Relaxed crystal structures

KGaTe2 (I4/mcm), relaxed in r2SCAN+rVV10:
{"group": "I4/mcm", "cell": {"a": 8.513, "c": 6.95}, "sites": [["K", "4a", 0, 0, 0.25], ["Ga", "4b", 0, 0.5, 0.25], ["Te", "8h", 0.1664, 0.6664, 0]]}

CsGaTe2 (I4/mcm), relaxed in r2SCAN+rVV10:
{"group": "I4/mcm", "cell": {"a": 9.031, "c": 7.15}, "sites": [["Cs", "4a", 0, 0, 0.25], ["Ga", "4b", 0, 0.5, 0.25], ["Te", "8h", 0.1544, 0.6544, 0]]}

Cs3Ga2AlTe6 (I4/mcm), relaxed in r2SCAN+rVV10:
{"group": "I4/mcm", "cell": {"a": 9.045, "c": 21.406}, "sites": [["Cs", "4a", 0, 0, 0.25], ["Cs", "8f", 0, 0, 0.0834], ["Al", "4b", 0, 0.5, 0.25], ["Ga", "8g", 0, 0.5, 0.0835], ["Te", "8h", 0.154, 0.654, 0], ["Te", "16l", 0.1544, 0.6544, 0.3331]]}

Cs4Ga3BTe8 (Cc), relaxed in r2SCAN+rVV10:
{"group": "Cc", "cell": {"a": 11.648, "b": 11.655, "c": 17.804, "beta": 99.08}, "sites": [["Cs", "4a", 0.0375, 0.1829, 0.4], ["Cs", "4a", 0.9689, 0.1844, 0.102], ["Cs", "4a", 0.2229, 0.4366, 0.1102], ["Cs", "4a", 0.7949, 0.4379, 0.405], ["B", "4a", 0.11, 0.1917, 0.6742], ["Ga", "4a", 0.9078, 0.189, 0.8301], ["Ga", "4a", 0.1509, 0.4323, 0.8292], ["Ga", "4a", 0.8617, 0.4401, 0.6754], ["Te", "4a", 0.0071, 0.4218, 0.2554], ["Te", "4a", 0.02, 0.066, 0.7439], ["Te", "4a", 0.0508, 0.3138, 0.9265], ["Te", "4a", 0.9782, 0.3038, 0.5913], ["Te", "4a", 0.2031, 0.0788, 0.5918], ["Te", "4a", 0.8075, 0.053, 0.9191], ["Te", "4a", 0.2435, 0.1859, 0.2559], ["Te", "4a", 0.2529, 0.2985, 0.7435]]}

CsGaAs4 (Pnma), relaxed in r2SCAN+rVV10:
{"group": "Pnma", "cell": {"a": 10.103, "b": 3.79, "c": 17.226}, "sites": [["Cs", "4c", 0.6705, 0.75, 0.0673], ["Ga", "4c", 0.1581, 0.25, 0.1368], ["As", "4c", 0.3072, 0.75, 0.1188], ["As", "4c", 0.9705, 0.25, 0.044], ["As", "4c", 0.558, 0.25, 0.2329], ["As", "4c", 0.3986, 0.75, 0.2508]]}

Cs3Ga2AlTe6 (C2/c), relaxed in r2SCAN+rVV10:
{"group": "C2/c", "cell": {"a": 8.047, "b": 13.153, "c": 19.917, "beta": 115.07}, "sites": [["Cs", "4e", 0, 0.6344, 0.25], ["Cs", "8f", -0.0068, 0.3675, 0.0823], ["Al", "4e", 0, 0.0027, 0.25], ["Ga", "8f", 0.0003, -0.0034, 0.0841], ["Te", "8f", 0.1868, 0.1148, 0.034], ["Te", "8f", 0.1912, 0.1133, 0.3674], ["Te", "8f", 0.1929, 0.1133, 0.7022]]}

Cs3Ga2AlTe6 (I-4m2), relaxed in r2SCAN+rVV10:
{"group": "I-4m2", "cell": {"a": 4.263, "c": 47.468}, "sites": [["Cs", "2a", 0, 0, 0], ["Cs", "4e", 0, 0, 0.3336], ["Al", "2d", 0, 0.5, 0.75], ["Ga", "4f", 0, 0.5, 0.0832], ["Te", "4e", 0, 0, 0.1163], ["Te", "4e", 0, 0, 0.2169], ["Te", "4e", 0, 0, 0.45]]}

Rb3Ga2AlTe6 (C2/c), relaxed in r2SCAN+rVV10:
{"group": "C2/c", "cell": {"a": 8.439, "b": 12.131, "c": 20.13, "beta": 119.69}, "sites": [["Rb", "4e", 0, 0.6277, 0.25], ["Rb", "8f", -0.0529, 0.3695, 0.0876], ["Al", "4e", 0, -0.0059, 0.25], ["Ga", "8f", -0.0105, -0.0099, 0.0824], ["Te", "8f", 0.1672, 0.131, 0.0429], ["Te", "8f", 0.2176, 0.1005, 0.3772], ["Te", "8f", 0.1953, 0.1247, 0.7078]]}

Cs3Ga2SiAsTe5 (P-1), relaxed in r2SCAN+rVV10:
{"group": "P-1", "cell": {"a": 7.622, "b": 7.653, "c": 19.797, "alpha": 103.5, "beta": 102.06, "gamma": 118.26}, "sites": [["Cs", "2i", 0.6624, 0.3924, 0.0753], ["Cs", "2i", 0.3578, 0.6131, 0.2387], ["Cs", "2i", 0.6362, 0.3668, 0.4129], ["Si", "2i", 0.003, -0.001, 0.0704], ["Ga", "2i", 0.0024, 0.0035, 0.2473], ["Ga", "2i", 0.0068, -0.003, 0.416], ["As", "2i", 0.0848, 0.285, 0.0334], ["Te", "2i", 0.2895, 0.0524, 0.1869], ["Te", "2i", 0.7198, 0.9562, 0.1308], ["Te", "2i", 0.0881, 0.3098, 0.3677], ["Te", "2i", 0.9248, 0.6917, 0.2951], ["Te", "2i", 0.3053, 0.0725, 0.535]]}
